Relaxed surfaces of Lu2V2O7 (Fd-3m)

Miller indices refer to the conventional cell with roughly a = 9.9 Å. A slab's termination, or an adsorbate's site, needn't be the most stable one. Unless it was free, the lattice is the bulk crystal's, which may come from another functional.

A (110) slab with CH3 added as an adsorbate (1 C, 3 H, 12 Lu, 42 O and 12 V atoms, net moment 13 μB), relaxed in r2SCAN+rVV10+U with the first 16 atoms held:
70
Lattice="6.9859 0 0 0 9.8795 0 0 0 26.3136" pbc="T T F"
O 0.261 6.463 6.298
O 3.28 6.347 6.388
V 1.782 7.221 6.704
Lu 5.25 7.683 6.834
O 3.194 8.833 6.969
O 0.271 8.914 6.97
O 5.242 3.433 8.437
O 1.752 3.783 8.443
O 5.266 6.281 8.357
O 1.754 0.785 8.492
Lu 3.528 4.88 8.522
O 1.727 6.656 8.456
O 5.23 9.086 8.49
V 0.097 9.799 8.473
V 3.36 9.796 8.463
Lu 6.959 4.864 8.566
O 3.815 1.247 9.817
O 6.657 1.261 9.778
O 3.179 8.647 9.884
O 0.278 8.662 9.905
V 5.231 2.526 10.024
Lu 1.761 2.447 10.051
Lu 5.202 7.464 10.137
V 1.708 7.371 10.25
O 6.723 3.665 10.45
O 3.742 3.675 10.452
O 0.287 6.179 10.453
O 3.231 6.177 10.456
Lu 6.908 0.181 11.815
O 1.741 4.278 11.83
O 5.282 5.667 11.846
Lu 3.562 0.188 11.897
O 5.254 1.712 11.931
V 0.059 4.825 11.926
V 3.521 4.876 11.897
O 1.73 8.287 11.936
O 5.241 8.686 11.906
O 1.73 1.328 11.953
O 3.739 3.66 13.335
O 3.257 6.128 13.307
O 6.754 3.625 13.373
O 0.263 6.135 13.366
Lu 5.239 7.199 13.436
V 1.74 7.365 13.604
V 5.246 2.514 13.886
O 3.763 1.243 14.033
Lu 1.69 2.293 13.955
O 3.381 8.577 13.981
O 6.677 1.206 14.121
O 0.099 8.533 14.07
Lu 3.463 4.918 15.174
Lu 0.018 4.961 15.271
V 3.429 9.715 15.31
O 5.224 3.476 15.408
O 5.18 6.365 15.433
O 1.801 6.522 15.395
V 0.051 9.636 15.373
O 1.743 0.621 15.491
O 1.738 3.761 15.475
O 5.238 9.518 15.957
O 3.128 8.608 16.789
O 0.335 8.438 16.942
V 1.832 7.232 17.069
Lu 5.127 7.626 17.065
O 0.137 5.895 17.423
O 3.176 6.326 17.718
H 6.388 4.231 18.434
H 1.178 4.376 18.404
C 0.24 4.939 18.477
H 0.214 5.432 19.457

A (110) slab with CH3 added as an adsorbate (1 C, 3 H, 12 Lu, 42 O and 12 V atoms, net moment 13 μB), relaxed in r2SCAN+rVV10+U with the first 16 atoms held:
70
Lattice="6.9859 0 0 0 9.8795 0 0 0 26.3136" pbc="T T F"
O 0.261 6.463 6.298
O 3.28 6.347 6.388
V 1.782 7.221 6.704
Lu 5.25 7.683 6.834
O 3.194 8.833 6.969
O 0.271 8.914 6.97
O 5.242 3.433 8.437
O 1.752 3.783 8.443
O 5.266 6.281 8.357
O 1.754 0.785 8.492
Lu 3.528 4.88 8.522
O 1.727 6.656 8.456
O 5.23 9.086 8.49
V 0.097 9.799 8.473
V 3.36 9.796 8.463
Lu 6.959 4.864 8.566
O 3.824 1.269 9.759
O 6.671 1.276 9.754
O 0.282 8.646 9.88
O 3.216 8.666 9.937
Lu 1.791 2.452 10.044
V 5.229 2.528 10.02
V 1.763 7.38 10.249
Lu 5.24 7.418 10.181
O 0.257 6.145 10.445
O 3.754 3.682 10.464
O 6.739 3.673 10.468
O 3.219 6.168 10.455
Lu 6.935 0.181 11.736
Lu 3.623 0.168 11.85
O 1.78 1.258 11.894
O 5.254 1.702 11.862
O 1.771 4.211 11.911
V 0.025 4.88 11.88
V 3.5 4.874 11.936
O 5.207 5.702 11.902
O 1.611 8.152 11.921
O 5.312 8.669 11.948
O 6.753 3.588 13.319
O 0.221 6.082 13.325
O 3.764 3.63 13.374
O 3.245 6.109 13.44
V 1.739 7.321 13.63
Lu 5.263 7.293 13.593
Lu 1.806 2.351 13.812
O 3.277 8.591 13.821
V 5.236 2.502 13.857
O 3.817 1.184 13.973
O 6.694 1.165 13.969
O 0.263 8.438 14.264
Lu 0.026 4.823 15.109
V 3.382 9.654 15.204
Lu 3.47 4.905 15.333
V 0.004 9.833 15.319
O 1.775 0.666 15.356
O 5.274 3.359 15.413
O 1.698 6.409 15.449
O 1.754 3.678 15.46
O 5.32 6.206 15.486
O 5.16 9.071 15.545
O 2.988 8.597 16.814
O 6.83 0.151 17.135
V 1.931 7.119 17.111
Lu 5.113 7.54 17.065
O 3.394 6.104 17.452
H 1.32 1.543 17.555
O 0.254 7.128 17.64
C 0.679 0.813 18.059
H 1.312 0.089 18.58
H 0.052 1.332 18.79

A (110) slab with CH3 added as an adsorbate (1 C, 3 H, 12 Lu, 42 O and 12 V atoms, net moment 13 μB), relaxed in r2SCAN+rVV10+U with the first 16 atoms held:
70
Lattice="6.9859 0 0 0 9.8795 0 0 0 26.3136" pbc="T T F"
O 0.261 6.463 6.298
O 3.28 6.347 6.388
V 1.782 7.221 6.704
Lu 5.25 7.683 6.834
O 3.194 8.833 6.969
O 0.271 8.914 6.97
O 5.242 3.433 8.437
O 1.752 3.783 8.443
O 5.266 6.281 8.357
O 1.754 0.785 8.492
Lu 3.528 4.88 8.522
O 1.727 6.656 8.456
O 5.23 9.086 8.49
V 0.097 9.799 8.473
V 3.36 9.796 8.463
Lu 6.959 4.864 8.566
O 3.813 1.265 9.788
O 6.664 1.274 9.771
O 3.158 8.646 9.877
O 0.316 8.664 9.894
Lu 1.763 2.428 10.044
V 5.237 2.521 10.032
Lu 5.215 7.486 10.138
V 1.733 7.364 10.172
O 3.237 6.197 10.436
O 3.747 3.705 10.459
O 6.726 3.696 10.462
O 0.287 6.203 10.46
Lu 6.89 0.248 11.92
O 5.236 1.769 11.908
O 1.752 4.261 11.869
V 0.073 4.863 11.932
V 3.53 4.886 11.891
O 5.276 5.721 11.886
O 5.235 8.743 11.869
Lu 3.584 0.252 12.04
O 1.742 1.347 11.965
O 1.737 8.271 11.957
O 3.761 3.733 13.344
O 0.323 6.197 13.349
O 3.218 6.218 13.282
O 6.744 3.714 13.404
Lu 5.268 7.299 13.435
V 1.778 7.451 13.522
Lu 1.719 2.393 13.942
V 5.236 2.596 13.927
O 6.659 1.264 14.025
O 0.167 8.642 13.979
O 3.33 8.642 13.974
O 3.767 1.31 14.069
Lu 3.489 5.027 15.234
Lu 0.063 5.055 15.319
O 1.817 6.651 15.322
O 5.239 3.531 15.441
O 5.255 6.432 15.378
V 3.424 9.747 15.447
V 0.075 9.792 15.37
O 1.769 3.84 15.47
O 1.679 0.73 15.555
O 5.262 9.534 15.946
O 0.378 8.609 16.844
V 1.695 7.283 17.011
O 3.168 8.384 17.05
Lu 5.355 7.616 17.052
O 3.378 5.842 17.396
O 0.279 6.175 17.403
H 2.304 4.287 18.265
C 3.207 4.884 18.434
H 4.069 4.207 18.481
H 3.108 5.376 19.41

A (110) slab with CH3 added as an adsorbate (1 C, 3 H, 12 Lu, 42 O and 12 V atoms, net moment 13 μB), relaxed in r2SCAN+rVV10+U with the first 16 atoms held:
70
Lattice="6.9859 0 0 0 9.8795 0 0 0 26.3136" pbc="T T F"
O 0.261 6.463 6.298
O 3.28 6.347 6.388
V 1.782 7.221 6.704
Lu 5.25 7.683 6.834
O 3.194 8.833 6.969
O 0.271 8.914 6.97
O 5.242 3.433 8.437
O 1.752 3.783 8.443
O 5.266 6.281 8.357
O 1.754 0.785 8.492
Lu 3.528 4.88 8.522
O 1.727 6.656 8.456
O 5.23 9.086 8.49
V 0.097 9.799 8.473
V 3.36 9.796 8.463
Lu 6.959 4.864 8.566
O 3.816 1.258 9.808
O 6.659 1.255 9.798
O 0.318 8.652 9.889
O 3.204 8.673 9.908
V 5.241 2.532 10.019
Lu 1.75 2.461 10.066
Lu 5.283 7.459 10.141
V 1.789 7.363 10.236
O 3.765 3.685 10.448
O 6.728 3.673 10.443
O 3.22 6.188 10.447
O 0.273 6.185 10.469
Lu 3.568 0.188 11.821
O 1.756 4.233 11.796
O 5.235 5.666 11.849
Lu 6.918 0.188 11.886
O 5.235 1.72 11.939
V 3.522 4.837 11.933
V 0.07 4.854 11.907
O 1.766 8.287 11.943
O 5.238 8.689 11.905
O 1.755 1.322 11.959
O 3.726 3.638 13.331
O 0.256 6.118 13.325
O 6.766 3.647 13.368
O 3.243 6.14 13.351
Lu 5.263 7.202 13.433
V 1.758 7.372 13.588
V 5.255 2.504 13.877
O 6.706 1.233 14.039
Lu 1.779 2.297 13.953
O 0.121 8.573 13.99
O 3.794 1.216 14.125
O 3.388 8.536 14.076
Lu 0.036 4.92 15.2
Lu 3.478 4.971 15.267
V 0.065 9.709 15.325
O 5.23 3.483 15.393
O 5.301 6.37 15.421
O 1.717 6.529 15.388
V 3.438 9.643 15.373
O 1.738 0.626 15.501
O 1.77 3.762 15.477
O 5.238 9.504 15.945
O 0.356 8.594 16.803
O 3.154 8.445 16.95
V 1.658 7.228 17.061
Lu 5.325 7.615 17.062
O 3.394 5.903 17.42
O 0.324 6.281 17.675
H 2.429 4.28 18.304
H 4.199 4.324 18.513
C 3.29 4.938 18.468
H 3.162 5.429 19.44

A (110) slab with CH3 added as an adsorbate (1 C, 3 H, 12 Lu, 42 O and 12 V atoms, net moment 13 μB), relaxed in r2SCAN+rVV10+U with the first 16 atoms held:
70
Lattice="6.9859 0 0 0 9.8795 0 0 0 26.3136" pbc="T T F"
O 0.261 6.463 6.298
O 3.28 6.347 6.388
V 1.782 7.221 6.704
Lu 5.25 7.683 6.834
O 3.194 8.833 6.969
O 0.271 8.914 6.97
O 5.242 3.433 8.437
O 1.752 3.783 8.443
O 5.266 6.281 8.357
O 1.754 0.785 8.492
Lu 3.528 4.88 8.522
O 1.727 6.656 8.456
O 5.23 9.086 8.49
V 0.097 9.799 8.473
V 3.36 9.796 8.463
Lu 6.959 4.864 8.566
O 3.814 1.269 9.801
O 6.661 1.282 9.771
O 0.297 8.696 9.941
O 3.189 8.694 9.928
Lu 1.756 2.44 10.034
V 5.23 2.529 10.019
Lu 5.228 7.478 10.134
V 1.742 7.397 10.234
O 3.265 6.169 10.45
O 3.736 3.677 10.451
O 6.746 3.67 10.469
O 0.23 6.164 10.475
Lu 3.587 0.258 11.852
Lu 6.887 0.256 11.856
O 1.744 1.343 11.949
O 5.244 1.762 11.908
O 1.752 4.203 11.93
V 0.021 4.872 11.881
V 3.459 4.875 11.866
O 5.237 5.671 11.931
O 5.231 8.728 11.904
O 1.769 8.364 12.065
O 0.311 6.197 13.329
O 3.185 6.193 13.307
O 3.764 3.71 13.388
O 6.721 3.741 13.41
Lu 5.242 7.247 13.42
V 1.742 7.401 13.524
Lu 1.761 2.427 13.892
V 5.242 2.619 13.948
O 0.089 8.607 14.029
O 3.787 1.268 14.084
O 6.697 1.308 14.053
O 3.387 8.564 14.087
Lu 3.484 5.03 15.243
Lu 0.05 5.041 15.295
O 1.777 6.67 15.345
V 3.413 9.729 15.347
V 0.037 9.775 15.304
O 5.263 6.44 15.395
O 1.737 0.691 15.464
O 5.245 3.549 15.477
O 1.764 3.849 15.475
O 5.217 9.584 15.949
O 3.124 8.527 16.936
O 0.338 8.693 16.857
V 1.637 7.338 17.018
Lu 5.29 7.686 17.036
O 3.368 6.006 17.413
O 0.282 6.254 17.456
H 2.408 4.375 18.281
H 4.174 4.419 18.488
C 3.266 5.033 18.451
H 3.138 5.511 19.43

A (110) slab with CH3 added as an adsorbate (1 C, 3 H, 12 Lu, 42 O and 12 V atoms, net moment 13 μB), relaxed in r2SCAN+rVV10+U with the first 16 atoms held:
70
Lattice="6.9859 0 0 0 9.8795 0 0 0 26.3136" pbc="T T F"
O 0.261 6.463 6.298
O 3.28 6.347 6.388
V 1.782 7.221 6.704
Lu 5.25 7.683 6.834
O 3.194 8.833 6.969
O 0.271 8.914 6.97
O 5.242 3.433 8.437
O 1.752 3.783 8.443
O 5.266 6.281 8.357
O 1.754 0.785 8.492
Lu 3.528 4.88 8.522
O 1.727 6.656 8.456
O 5.23 9.086 8.49
V 0.097 9.799 8.473
V 3.36 9.796 8.463
Lu 6.959 4.864 8.566
O 6.648 1.276 9.737
O 3.805 1.269 9.816
O 0.342 8.649 9.882
O 3.177 8.67 9.895
Lu 1.728 2.427 10.042
V 5.237 2.529 10.029
Lu 5.266 7.485 10.141
V 1.764 7.361 10.172
O 6.728 3.687 10.446
O 0.266 6.199 10.443
O 3.758 3.714 10.467
O 3.219 6.213 10.459
O 1.742 4.289 11.842
Lu 3.592 0.259 11.909
O 5.267 1.763 11.924
V 0.083 4.875 11.89
V 3.543 4.868 11.947
O 5.258 5.723 11.891
O 5.245 8.743 11.872
O 1.741 1.356 11.971
O 1.774 8.283 11.971
Lu 6.904 0.235 12.063
O 3.736 3.723 13.344
O 0.302 6.212 13.304
O 3.198 6.208 13.343
O 6.741 3.706 13.372
Lu 5.244 7.302 13.441
V 1.731 7.449 13.524
V 5.278 2.583 13.917
O 3.813 1.272 14.027
Lu 1.758 2.375 13.961
O 0.173 8.646 13.971
O 3.349 8.634 14.001
O 6.71 1.296 14.097
Lu 0.009 5.016 15.23
Lu 3.432 5.079 15.334
O 1.69 6.656 15.331
O 5.204 3.541 15.421
O 5.24 6.433 15.386
V 3.431 9.792 15.37
O 1.745 3.844 15.464
V 0.081 9.731 15.472
O 1.817 0.727 15.566
O 5.228 9.525 15.964
O 3.117 8.611 16.852
V 1.804 7.28 17.022
Lu 5.123 7.612 17.063
O 0.331 8.373 17.073
O 0.143 5.825 17.394
O 3.231 6.169 17.4
H 1.216 4.248 18.228
H 6.437 4.173 18.448
C 0.317 4.846 18.412
H 0.421 5.317 19.398

A (110) slab with CH3 added as an adsorbate (1 C, 3 H, 12 Lu, 42 O and 12 V atoms, net moment 13 μB), relaxed in r2SCAN+rVV10+U with the first 16 atoms held:
70
Lattice="6.9859 0 0 0 9.8795 0 0 0 26.3136" pbc="T T F"
O 0.261 6.463 6.298
O 3.28 6.347 6.388
V 1.782 7.221 6.704
Lu 5.25 7.683 6.834
O 3.194 8.833 6.969
O 0.271 8.914 6.97
O 5.242 3.433 8.437
O 1.752 3.783 8.443
O 5.266 6.281 8.357
O 1.754 0.785 8.492
Lu 3.528 4.88 8.522
O 1.727 6.656 8.456
O 5.23 9.086 8.49
V 0.097 9.799 8.473
V 3.36 9.796 8.463
Lu 6.959 4.864 8.566
O 3.817 1.256 9.803
O 6.666 1.263 9.787
O 0.309 8.648 9.877
O 3.206 8.671 9.912
V 5.226 2.526 10.029
Lu 1.771 2.449 10.053
Lu 5.269 7.468 10.133
V 1.783 7.367 10.242
O 3.751 3.676 10.444
O 3.203 6.185 10.441
O 6.735 3.677 10.465
O 0.264 6.175 10.471
Lu 6.915 0.213 11.838
O 1.755 4.245 11.849
O 5.196 5.661 11.84
Lu 3.58 0.197 11.87
O 5.248 1.723 11.921
V 3.44 4.824 11.929
V 6.97 4.869 11.91
O 1.717 8.296 11.931
O 5.265 8.698 11.899
O 1.754 1.331 11.956
O 0.236 6.118 13.305
O 6.745 3.63 13.356
O 3.748 3.67 13.399
O 3.218 6.141 13.354
Lu 5.231 7.193 13.409
V 1.771 7.376 13.572
Lu 1.733 2.318 13.949
V 5.237 2.541 13.919
O 3.405 8.588 13.984
O 3.784 1.249 14.056
O 6.697 1.203 14.098
O 0.13 8.519 14.068
Lu 0.004 4.952 15.235
Lu 3.438 4.973 15.303
V 3.46 9.708 15.306
O 5.238 3.477 15.445
O 5.218 6.375 15.385
O 1.672 6.534 15.359
V 0.08 9.654 15.352
O 1.763 0.621 15.489
O 1.728 3.766 15.487
O 5.266 9.502 15.949
O 3.158 8.584 16.822
O 0.377 8.444 16.923
V 1.853 7.238 17.01
Lu 5.195 7.596 17.032
O 0.091 5.923 17.422
O 3.216 6.16 17.442
H 1.045 4.291 18.293
H 6.269 4.354 18.524
C 0.196 4.96 18.467
H 0.342 5.446 19.44

A (110) slab with CH3 added as an adsorbate (1 C, 3 H, 12 Lu, 42 O and 12 V atoms, net moment 13 μB), relaxed in r2SCAN+rVV10+U with the first 16 atoms held:
70
Lattice="6.9859 0 0 0 9.8795 0 0 0 26.3136" pbc="T T F"
O 0.261 6.463 6.298
O 3.28 6.347 6.388
V 1.782 7.221 6.704
Lu 5.25 7.683 6.834
O 3.194 8.833 6.969
O 0.271 8.914 6.97
O 5.242 3.433 8.437
O 1.752 3.783 8.443
O 5.266 6.281 8.357
O 1.754 0.785 8.492
Lu 3.528 4.88 8.522
O 1.727 6.656 8.456
O 5.23 9.086 8.49
V 0.097 9.799 8.473
V 3.36 9.796 8.463
Lu 6.959 4.864 8.566
O 3.809 1.254 9.81
O 6.656 1.266 9.77
O 3.183 8.649 9.874
O 0.281 8.665 9.912
Lu 1.742 2.442 10.047
V 5.238 2.523 10.029
Lu 5.207 7.468 10.131
V 1.71 7.37 10.242
O 3.741 3.682 10.464
O 6.731 3.666 10.451
O 0.291 6.178 10.46
O 3.23 6.175 10.452
Lu 3.564 0.212 11.844
O 5.284 5.66 11.839
Lu 6.899 0.194 11.873
O 5.244 1.721 11.915
O 1.739 4.239 11.867
V 0.067 4.821 11.932
V 3.521 4.873 11.898
O 1.782 8.295 11.926
O 5.214 8.696 11.897
O 1.734 1.329 11.95
O 3.253 6.115 13.295
O 3.74 3.628 13.352
O 6.727 3.67 13.406
O 0.272 6.141 13.356
Lu 5.249 7.191 13.405
V 1.719 7.375 13.572
Lu 1.759 2.324 13.94
V 5.241 2.544 13.922
O 0.086 8.594 13.973
O 3.78 1.199 14.085
O 6.696 1.25 14.055
O 3.364 8.516 14.065
Lu 3.489 4.951 15.23
Lu 0.053 4.971 15.303
V 0.033 9.71 15.3
V 3.412 9.654 15.346
O 5.259 6.374 15.381
O 1.821 6.533 15.356
O 1.731 0.622 15.482
O 5.236 3.474 15.45
O 1.766 3.766 15.484
O 5.213 9.502 15.941
O 0.336 8.586 16.814
O 3.117 8.446 16.919
V 1.643 7.239 17.006
Lu 5.284 7.597 17.028
O 3.405 5.926 17.421
O 0.277 6.164 17.44
H 2.466 4.283 18.29
H 4.223 4.38 18.545
C 3.301 4.968 18.471
H 3.133 5.458 19.438

A (110) slab (12 Lu, 42 O and 12 V atoms, net moment 12 μB), relaxed in r2SCAN+rVV10+U with the first 16 atoms held:
66
Lattice="6.9859 0 0 0 9.8795 0 0 0 26.3136" pbc="T T F"
O 0.261 6.463 6.298
O 3.28 6.347 6.388
V 1.782 7.221 6.704
Lu 5.25 7.683 6.834
O 3.194 8.833 6.969
O 0.271 8.914 6.97
O 5.242 3.433 8.437
O 1.752 3.783 8.443
O 5.266 6.281 8.357
O 1.754 0.785 8.492
Lu 3.528 4.88 8.522
O 1.727 6.656 8.456
O 5.23 9.086 8.49
V 0.097 9.799 8.473
V 3.36 9.796 8.463
Lu 6.959 4.864 8.566
O 3.819 1.253 9.809
O 6.662 1.259 9.799
O 0.314 8.64 9.865
O 3.205 8.668 9.903
Lu 1.766 2.441 10.049
V 5.228 2.529 10.026
Lu 5.276 7.472 10.136
V 1.786 7.364 10.224
O 3.753 3.678 10.445
O 3.208 6.187 10.435
O 6.735 3.676 10.469
O 0.262 6.177 10.475
O 1.754 4.283 11.848
Lu 3.571 0.195 11.882
Lu 6.907 0.225 11.892
O 5.236 1.731 11.94
V 3.433 4.834 11.925
V 6.954 4.877 11.921
O 5.195 5.68 11.855
O 1.734 8.314 11.909
O 5.259 8.701 11.899
O 1.756 1.345 11.961
O 0.226 6.128 13.331
O 3.744 3.666 13.391
O 6.745 3.654 13.357
O 3.219 6.152 13.358
Lu 5.231 7.218 13.436
V 1.752 7.398 13.519
V 5.236 2.527 13.901
Lu 1.751 2.327 13.953
O 0.139 8.553 14.021
O 3.374 8.602 13.971
O 3.783 1.249 14.098
O 6.7 1.223 14.065
Lu 0 4.948 15.263
Lu 3.481 4.952 15.28
O 1.716 6.571 15.33
V 3.418 9.669 15.341
O 5.249 3.494 15.43
O 5.232 6.38 15.428
V 0.088 9.676 15.356
O 1.744 0.645 15.494
O 1.74 3.8 15.466
O 5.245 9.483 15.908
O 3.119 8.536 16.831
O 0.388 8.54 16.852
V 1.727 7.067 16.973
Lu 5.238 7.654 17.049
O 0.311 6.153 17.434
O 3.146 6.156 17.43
